Relaxed structures: In0.125Al0.6875Ga0.1875N/Al0.875Ga0.125N on AlN(0001)

Each layer is strained to the substrate's lattice, and an alloy is one quasirandom cell.

A superlattice of the two layers (Al37Ga7In4N48), relaxed in r2SCAN:
96
Lattice="6.204 0 0 -3.102 5.3728 0 0 0 30.5857" pbc="T T T"
N 1.64 0.947 0.504
N 0.12 3.648 0.528
N 4.574 0.806 0.589
N 2.986 3.555 0.608
Ga 3.102 1.784 1.305
Al 1.54 4.476 1.291
In 0.001 1.791 1.391
In -1.544 4.479 1.392
N 1.507 4.496 3.245
N 3.097 1.744 3.309
N 0.001 1.79 3.519
N -1.516 4.499 3.511
Al 1.566 0.909 4.039
Al 4.636 0.878 3.977
Al 0.025 3.591 4.023
Ga 3.07 3.571 3.974
N 1.563 0.94 5.916
N 4.643 0.886 5.88
N 0.048 3.57 5.903
N 3.057 3.558 5.919
Al -0.008 1.788 6.498
Al 3.113 1.789 6.522
Ga -1.551 4.473 6.522
Al 1.553 4.486 6.524
N -0.012 1.788 8.399
N 3.118 1.798 8.399
N 1.56 4.485 8.395
N -1.558 4.47 8.473
Al 1.561 0.911 8.979
Al 4.646 0.888 9.021
Al 0.02 3.584 8.996
Al 3.083 3.574 9.031
N 1.641 0.96 10.819
N 0.13 3.648 10.846
N 4.58 0.812 10.914
N 2.986 3.557 10.928
Ga 3.105 1.789 11.627
Al 1.544 4.479 11.613
In 0.006 1.797 11.72
In -1.539 4.485 11.693
N 3.098 1.748 13.629
N 1.509 4.498 13.566
N 0.003 1.794 13.844
N -1.514 4.501 13.814
Al 4.636 0.879 14.295
Al 0.024 3.597 14.342
Ga 3.074 3.575 14.296
Al 1.568 0.907 14.352
N 1.564 0.904 16.226
N 4.641 0.885 16.192
N 0.016 3.592 16.222
N 3.091 3.58 16.249
Al -0.002 1.79 16.792
Al 3.106 1.787 16.827
Al -1.545 4.482 16.802
Al 1.55 4.483 16.837
N -0.002 1.788 18.682
N 3.104 1.789 18.703
N -1.551 4.479 18.685
N 1.551 4.481 18.715
Al 1.548 0.894 19.291
Al 4.656 0.901 19.3
Al -0.006 3.579 19.286
Al 3.109 3.582 19.291
N 1.549 0.893 21.181
N 4.654 0.936 21.18
N -0.039 3.561 21.164
N 3.139 3.563 21.168
Al 0.005 1.792 21.787
Al 3.096 1.792 21.784
Al -1.551 4.479 21.792
Ga 1.549 4.472 21.793
N 0.035 1.812 23.67
N 3.064 1.81 23.668
N 1.548 4.437 23.729
N -1.551 4.478 23.688
Al 1.549 0.894 24.297
Ga 4.652 0.904 24.308
Al -0.01 3.577 24.307
Al 3.109 3.578 24.298
N 1.548 0.893 26.192
N 4.652 0.897 26.243
N -0.006 3.577 26.195
N 3.105 3.579 26.181
Al 0 1.791 26.808
Al 3.098 1.796 26.796
Al -1.557 4.472 26.798
Al 1.553 4.469 26.785
N -0.008 1.787 28.694
N 3.106 1.797 28.672
N -1.562 4.468 28.69
N 1.557 4.475 28.661
Al 1.56 0.899 29.253
Al 4.639 0.882 29.281
Al 0.011 3.587 29.264
Al 3.084 3.575 29.295

A superlattice of the two layers (Al38Ga8In2N48), relaxed in r2SCAN:
96
Lattice="6.204 0 0 -3.102 5.3728 0 0 0 30.5857" pbc="T T T"
N 3.102 1.745 0.681
N -0.003 1.788 0.703
N -1.517 4.495 0.693
N 1.514 4.496 0.743
Al 1.548 0.897 1.319
Al 4.653 0.902 1.332
Al -0.006 3.572 1.328
Ga 3.105 3.573 1.33
N 1.548 0.933 3.223
N 4.651 0.897 3.235
N 0.028 3.558 3.225
N 3.069 3.559 3.273
Al -0.007 1.787 3.859
Al 3.104 1.783 3.861
Ga -1.551 4.476 3.879
Al 1.544 4.481 3.851
N 1.551 4.479 5.743
N -0.011 1.786 5.766
N 3.107 1.791 5.754
N -1.56 4.47 5.838
Al 1.557 0.907 6.359
Al 4.64 0.883 6.379
Al 0.016 3.582 6.372
Al 3.077 3.571 6.391
N 1.636 0.954 8.207
N 0.123 3.645 8.232
N 4.576 0.808 8.287
N 2.983 3.555 8.305
Ga 3.103 1.786 9.013
Al 1.541 4.477 9
In -0.001 1.792 9.112
In -1.545 4.48 9.097
N 3.1 1.747 11.035
N 1.51 4.5 10.972
N 0.001 1.792 11.248
N -1.514 4.5 11.232
Al 4.637 0.879 11.716
Ga 3.073 3.574 11.712
Al 1.569 0.911 11.767
Al 0.028 3.595 11.757
N 4.644 0.887 13.638
N 0.052 3.573 13.647
N 1.566 0.944 13.65
N 3.059 3.561 13.676
Al 0 1.792 14.25
Al 3.109 1.788 14.285
Ga -1.544 4.482 14.269
Al 1.551 4.486 14.293
N 0.001 1.791 16.159
N 3.105 1.791 16.179
N -1.549 4.481 16.224
N 1.553 4.482 16.189
Al 1.551 0.903 16.793
Al 4.658 0.903 16.789
Al 0.002 3.577 16.787
Al 3.104 3.58 16.791
N 1.551 0.898 18.696
N 4.656 0.937 18.684
N -0.033 3.562 18.678
N 3.137 3.563 18.68
Al 0.005 1.794 19.308
Al 3.1 1.793 19.305
Al -1.549 4.48 19.308
Ga 1.552 4.476 19.317
N 0.035 1.812 21.203
N 3.069 1.812 21.201
N -1.55 4.478 21.219
N 1.551 4.44 21.264
Al 1.552 0.895 21.832
Al -0.007 3.58 21.845
Al 3.11 3.579 21.844
Ga 4.653 0.905 21.857
N 1.551 0.895 23.735
N -0.003 3.58 23.745
N 3.104 3.579 23.744
N 4.652 0.897 23.809
Al 0.008 1.793 24.363
Al 3.093 1.793 24.366
Al -1.552 4.479 24.352
Al 1.551 4.468 24.363
N -1.552 4.479 26.249
N 0.006 1.79 26.254
N 3.095 1.791 26.258
N 1.551 4.472 26.262
Al 1.549 0.894 26.869
Al 4.653 0.898 26.851
Al -0.005 3.579 26.859
Al 3.105 3.58 26.865
N 4.654 0.935 28.741
N -0.037 3.559 28.749
N 1.547 0.894 28.77
N 3.136 3.562 28.758
Al -0.002 1.788 29.381
Al 3.101 1.784 29.372
Al -1.549 4.479 29.38
Ga 1.546 4.48 29.383
